Relaxed structures: I4/mcm SrS2(001) on Fm-3m SrSe(100)

1 cell of SrS2(001) on 2 of SrSe(100), with [100] along [001]; the film is strained by +2.4% and +2.4% in the plane and −1.3% along its normal. The learned potential PET-MAD placed the film on the substrate, for up to three pairs of terminations. DFT then relaxed up to 6 Å on each side of the interface, with the rest of the substrate held and the rest of the film rigid, and the same atoms of each slab alone.

The interface (20 S, 12 Se and 22 Sr atoms), relaxed in r2SCAN+rVV10:
54
Lattice="4.4203 4.4203 0 -4.4203 4.4203 0 0 0 50.4" pbc="T T F"
Se 0.001 0.004 6.856
Sr -2.209 2.214 6.937
Sr 2.212 2.214 6.937
Se 0.001 4.425 6.856
Sr 0.005 0.005 9.975
Se -2.21 2.214 10
Se 2.211 2.214 10
Sr 0.005 4.425 9.975
Se 0 0 13.111
Sr -2.21 2.21 13.111
Sr 2.21 2.21 13.111
Se 0 4.42 13.111
Sr 0 0 16.237
Se -2.21 2.21 16.237
Se 2.21 2.21 16.237
Sr 0 4.42 16.237
Se 0.028 4.42 19.349
Se 4.392 4.42 19.349
Sr -2.21 2.235 19.382
Sr -2.21 6.605 19.382
Sr 0.064 4.421 22.431
Sr 4.357 4.42 22.431
Se -2.209 2.314 22.528
Se -2.21 6.527 22.529
S 1.165 4.424 25.331
S 3.257 4.42 25.331
Sr 0.001 2.211 26.805
Sr 0.001 6.632 26.808
S -3.269 4.426 28.626
S -1.148 4.417 28.626
S 2.206 3.361 28.777
S 2.217 5.482 28.777
Sr 0.002 2.211 30.601
Sr 0.001 6.632 30.584
S -2.227 3.364 32.476
S 1.155 4.441 32.477
S 3.269 4.403 32.477
S -2.189 5.478 32.478
Sr 0.001 2.212 34.352
Sr 0.002 6.631 34.369
S 2.194 3.364 36.244
S -3.265 4.441 36.245
S -1.152 4.403 36.245
S 2.231 5.478 36.246
Sr 0.002 2.211 38.137
Sr 0.001 6.632 38.12
S 1.152 4.426 39.96
S 3.27 4.42 39.962
S -2.212 3.365 40.09
S -2.204 5.48 40.092
Sr 0.002 2.21 41.904
Sr 0 6.632 41.907
S 2.212 3.38 43.462
S 2.213 5.47 43.457

The strained slab of I4/mcm SrS2(001) alone (20 S and 10 Sr atoms), relaxed in r2SCAN+rVV10:
30
Lattice="4.4203 4.4203 0 -4.4203 4.4203 0 0 0 32" pbc="T T F"
S 1.156 4.429 6.912
S 3.269 4.42 6.906
Sr 0.001 2.213 8.451
Sr 0 6.635 8.456
S -3.269 4.427 10.275
S -1.148 4.417 10.274
S 2.206 3.361 10.418
S 2.217 5.482 10.418
Sr 0.003 2.208 12.242
Sr 0.002 6.63 12.225
S -2.226 3.361 14.117
S 1.155 4.439 14.118
S 3.269 4.401 14.118
S -2.188 5.476 14.119
Sr 0.002 2.209 15.993
Sr 0.002 6.628 16.01
S 2.194 3.361 17.885
S -3.265 4.439 17.886
S -1.151 4.401 17.886
S 2.232 5.476 17.887
Sr 0.003 2.208 19.778
Sr 0.002 6.63 19.761
S 1.152 4.424 21.601
S 3.271 4.417 21.602
S -2.211 3.363 21.73
S -2.203 5.478 21.733
Sr 0.002 2.208 23.545
Sr 0.001 6.63 23.548
S 2.213 3.377 25.102
S 2.214 5.468 25.098
